Relaxed surfaces of OsHfZrSn2 (I4mm)

Miller indices refer to the conventional cell with roughly a = 3.3 Å, c = 18.8 Å. A slab's termination, or an adsorbate's site, needn't be the most stable one. Unless it was free, the lattice is the bulk crystal's, which may come from another functional.

A (001) slab (1 Hf, 1 Os, 2 Sn and 1 Zr atoms), relaxed in RPBE with the first 2 atoms held:
5
Lattice="3.1881 0 0 0 3.1881 0 0 0 22.9576" pbc="T T F"
Sn 0 0 6.099
Zr 1.594 1.594 8.539
Os 0 0 10.283
Hf 1.594 1.594 11.904
Sn 0 0 14.332

A (001) slab with H added as an adsorbate (1 H, 4 Hf, 4 Os, 8 Sn and 4 Zr atoms), relaxed in RPBE with the first 12 atoms held:
21
Lattice="6.3762 0 0 0 6.3762 0 0 0 22.9576" pbc="T T F"
Sn 0 0 6.127
Sn 3.188 0 6.127
Sn 0 3.188 6.127
Sn 3.188 3.188 6.127
Hf 1.594 1.594 8.554
Hf 4.782 1.594 8.554
Hf 1.594 4.782 8.554
Hf 4.782 4.782 8.554
Os 0 0 10.17
Os 3.188 0 10.17
Os 0 3.188 10.17
Os 3.188 3.188 10.17
Zr 1.601 1.601 11.916
Zr 4.775 1.601 11.916
Zr 1.601 4.775 11.916
Zr 4.775 4.775 11.916
Sn 0 0 14.119
Sn 3.188 0 14.175
Sn 0 3.188 14.175
Sn 3.188 3.188 14.649
H 0 0 15.856

A (001) slab with H added as an adsorbate (1 H, 4 Hf, 4 Os, 8 Sn and 4 Zr atoms), relaxed in RPBE with the first 8 atoms held:
21
Lattice="6.3762 0 0 0 6.3762 0 0 0 22.9576" pbc="T T F"
Sn 0 0 6.099
Sn 3.188 0 6.099
Sn 0 3.188 6.099
Sn 3.188 3.188 6.099
Zr 1.594 1.594 8.539
Zr 4.782 1.594 8.539
Zr 1.594 4.782 8.539
Zr 4.782 4.782 8.539
Os 0 0 10.274
Os 3.188 0 10.277
Os 0 3.188 10.277
Os 3.188 3.188 10.266
Hf 1.6 1.6 11.909
Hf 4.776 1.6 11.91
Hf 1.6 4.776 11.91
Hf 4.776 4.776 11.91
Sn 0 0 14.084
Sn 6.375 3.187 14.163
Sn 3.187 6.375 14.163
Sn 3.183 3.183 14.592
H 6.374 6.374 15.825

A (001) slab (4 Hf, 4 Os, 8 Sn and 4 Zr atoms), relaxed in RPBE with the first 12 atoms held:
20
Lattice="6.3762 0 0 0 6.3762 0 0 0 22.9576" pbc="T T F"
Sn 0 0 6.127
Sn 3.188 0 6.127
Sn 0 3.188 6.127
Sn 3.188 3.188 6.127
Hf 1.594 1.594 8.554
Hf 4.782 1.594 8.554
Hf 1.594 4.782 8.554
Hf 4.782 4.782 8.554
Os 0 0 10.17
Os 3.188 0 10.17
Os 0 3.188 10.17
Os 3.188 3.188 10.17
Zr 1.594 1.594 11.915
Zr 4.782 1.594 11.915
Zr 1.594 4.782 11.915
Zr 4.782 4.782 11.915
Sn 3.188 0 14.122
Sn 0 3.188 14.122
Sn 0 0 14.679
Sn 3.188 3.188 14.677
